Relaxed structures from a DFT study of SiH3I adsorbed on Si-terminated Mo3Si(110)

They can include metastable forms and reference structures, such as a clean host or a free molecule. Learned potentials proposed many of the starting structures, and made any amorphous part.

A slab (H3IMo48Si25), relaxed in rev-vdW-DF2 with the first 32 atoms held:
77
Lattice="11.9807 0 0 -3.9936 11.2955 0 0 0 22.5" pbc="T T F"
Si 5.99 0 6
Si 9.984 1.412 6
Si 1.997 2.824 6
Si 5.99 4.236 6
Si -1.997 5.648 6
Si 1.997 7.06 6
Si 5.99 8.472 6
Si -1.997 9.884 6
Mo 0.499 0.706 6.865
Mo 3.494 0.706 6.865
Mo -0.499 3.53 6.865
Mo 8.486 3.53 6.865
Mo 4.493 6.354 6.865
Mo 7.488 6.354 6.865
Mo 0.499 9.178 6.865
Mo 3.494 9.178 6.865
Mo 7.987 0.706 7.729
Mo 5.99 2.118 7.729
Mo 3.994 3.53 7.729
Mo 1.997 4.942 7.729
Mo 0 6.354 7.729
Mo -1.997 7.766 7.729
Mo 7.987 9.178 7.729
Mo 5.99 10.589 7.729
Mo 1.498 2.118 8.594
Mo 10.483 2.118 8.594
Mo 6.489 4.942 8.594
Mo 9.485 4.942 8.594
Mo 2.496 7.766 8.594
Mo 5.491 7.766 8.594
Mo -1.498 10.589 8.594
Mo 1.498 10.589 8.594
Si 0.004 0.005 9.441
Si 3.987 1.407 9.425
Si 8.004 2.831 9.442
Si -0.018 4.227 9.44
Si 4 5.653 9.427
Si 7.98 7.051 9.445
Si 0.001 8.483 9.438
Si 3.993 9.87 9.438
Mo 9.457 0.605 10.321
Mo 6.556 0.792 10.316
Mo 5.433 3.441 10.32
Mo 2.553 3.615 10.319
Mo 1.431 6.264 10.313
Mo -1.472 6.454 10.321
Mo -2.578 9.116 10.307
Mo 6.566 9.236 10.323
Mo 3.973 7.742 11.144
Mo 1.997 9.177 11.149
Mo 0.018 10.61 11.14
Mo 2.002 0.72 11.16
Mo 0.006 2.126 11.166
Mo 9.985 3.531 11.173
Mo 7.981 4.93 11.169
Mo 5.984 6.332 11.158
Mo 4.449 2.053 12.103
Mo 7.539 2.168 12.121
Mo 0.443 4.888 12.115
Mo 3.538 5.003 12.105
Mo -0.44 7.854 12.076
Mo 4.428 10.503 12.077
Mo 8.402 7.693 12.245
Mo 7.592 10.683 12.242
Si 6.039 0.063 12.689
Si 9.94 1.338 12.694
Si 2.039 2.896 12.692
Si 5.948 4.164 12.695
Si -1.956 5.731 12.7
Si 1.945 6.991 12.682
Si 5.965 8.52 12.655
Si -1.956 9.846 12.651
H 8.531 7.593 14.067
H 7.458 10.795 14.054
Si 7.957 9.179 14.305
H 7.007 8.928 15.425
I -1.916 9.816 15.72

A slab (H3IMo48Si25), relaxed in rev-vdW-DF2 with the first 32 atoms held:
77
Lattice="11.9807 0 0 -3.9936 11.2955 0 0 0 22.5" pbc="T T F"
Si 5.99 0 6
Si 9.984 1.412 6
Si 1.997 2.824 6
Si 5.99 4.236 6
Si -1.997 5.648 6
Si 1.997 7.06 6
Si 5.99 8.472 6
Si -1.997 9.884 6
Mo 0.499 0.706 6.865
Mo 3.494 0.706 6.865
Mo -0.499 3.53 6.865
Mo 8.486 3.53 6.865
Mo 4.493 6.354 6.865
Mo 7.488 6.354 6.865
Mo 0.499 9.178 6.865
Mo 3.494 9.178 6.865
Mo 7.987 0.706 7.729
Mo 5.99 2.118 7.729
Mo 3.994 3.53 7.729
Mo 1.997 4.942 7.729
Mo 0 6.354 7.729
Mo -1.997 7.766 7.729
Mo 7.987 9.178 7.729
Mo 5.99 10.589 7.729
Mo 1.498 2.118 8.594
Mo 10.483 2.118 8.594
Mo 6.489 4.942 8.594
Mo 9.485 4.942 8.594
Mo 2.496 7.766 8.594
Mo 5.491 7.766 8.594
Mo -1.498 10.589 8.594
Mo 1.498 10.589 8.594
Si 0.004 0.008 9.436
Si 3.994 1.392 9.442
Si 7.997 2.829 9.44
Si -0.005 4.225 9.425
Si 3.998 5.661 9.425
Si 7.977 7.057 9.437
Si -0.001 8.49 9.435
Si 3.995 9.87 9.459
Mo 9.452 0.599 10.32
Mo 6.588 0.753 10.324
Mo 5.426 3.438 10.307
Mo 2.559 3.615 10.314
Mo 1.435 6.27 10.316
Mo -1.437 6.446 10.313
Mo -2.573 9.118 10.32
Mo 6.524 9.275 10.326
Mo 9.999 3.555 11.146
Mo 5.978 6.331 11.138
Mo 1.986 9.16 11.135
Mo 2.009 0.72 11.168
Mo 0.012 2.127 11.16
Mo 7.988 4.947 11.151
Mo 3.981 7.762 11.161
Mo 0.003 10.592 11.171
Mo 4.458 2.061 12.117
Mo 7.542 2.215 12.052
Mo 0.455 4.887 12.099
Mo 3.536 5.009 12.1
Mo 8.425 7.685 12.085
Mo -0.466 7.832 12.116
Mo 7.573 10.728 12.199
Mo 4.503 10.462 12.328
Si 9.912 1.415 12.644
Si 5.996 0.074 12.698
Si 2.048 2.897 12.691
Si 5.942 4.173 12.68
Si -1.952 5.722 12.687
Si 1.947 7.01 12.69
Si 6.05 8.453 12.665
Si -2.044 9.815 12.694
H 7.664 10.677 14.047
Si 6.045 10.663 14.409
I 2.957 10.23 14.916
H 9.968 0.571 15.309
H 6.159 9.489 15.345

A slab (H3IMo48Si25), relaxed in rev-vdW-DF2 with the first 32 atoms held:
77
Lattice="11.9807 0 0 -3.9936 11.2955 0 0 0 22.5" pbc="T T F"
Si 5.99 0 6
Si 9.984 1.412 6
Si 1.997 2.824 6
Si 5.99 4.236 6
Si -1.997 5.648 6
Si 1.997 7.06 6
Si 5.99 8.472 6
Si -1.997 9.884 6
Mo 0.499 0.706 6.865
Mo 3.494 0.706 6.865
Mo -0.499 3.53 6.865
Mo 8.486 3.53 6.865
Mo 4.493 6.354 6.865
Mo 7.488 6.354 6.865
Mo 0.499 9.178 6.865
Mo 3.494 9.178 6.865
Mo 7.987 0.706 7.729
Mo 5.99 2.118 7.729
Mo 3.994 3.53 7.729
Mo 1.997 4.942 7.729
Mo 0 6.354 7.729
Mo -1.997 7.766 7.729
Mo 7.987 9.178 7.729
Mo 5.99 10.589 7.729
Mo 1.498 2.118 8.594
Mo 10.483 2.118 8.594
Mo 6.489 4.942 8.594
Mo 9.485 4.942 8.594
Mo 2.496 7.766 8.594
Mo 5.491 7.766 8.594
Mo -1.498 10.589 8.594
Mo 1.498 10.589 8.594
Si 0.01 0.011 9.427
Si 3.988 1.408 9.444
Si 7.987 2.839 9.44
Si -0.001 4.227 9.436
Si 7.977 7.05 9.43
Si 0.02 8.477 9.444
Si 3.979 9.88 9.432
Si 4.007 5.651 9.451
Mo 9.42 0.62 10.314
Mo 6.523 0.804 10.316
Mo 5.409 3.463 10.325
Mo 2.578 3.597 10.307
Mo 1.486 6.249 10.332
Mo -1.435 6.445 10.312
Mo -2.551 9.092 10.316
Mo 6.553 9.267 10.316
Mo -0.011 2.104 11.148
Mo 7.993 4.954 11.15
Mo 4.016 7.79 11.134
Mo 1.995 0.701 11.159
Mo 9.979 3.53 11.15
Mo 5.994 6.367 11.164
Mo 2.003 9.184 11.169
Mo -0.004 10.583 11.166
Mo 7.541 2.208 12.084
Mo 0.41 4.841 12.056
Mo 8.441 7.708 12.104
Mo -0.464 7.821 12.121
Mo 4.453 10.538 12.116
Mo 7.533 10.659 12.095
Mo 4.392 1.987 12.191
Mo 3.589 5.038 12.306
Si 2.006 2.917 12.643
Si 6.057 0.065 12.678
Si 9.93 1.352 12.684
Si 5.973 4.174 12.677
Si -1.961 5.713 12.685
Si 1.924 7.021 12.672
Si 6.031 8.539 12.69
Si -2.042 9.82 12.692
H 3.071 6.096 13.717
Si 3.692 4.452 14.754
I 4.159 1.884 15.118
H 2.472 4.587 15.619
H 4.833 4.955 15.589
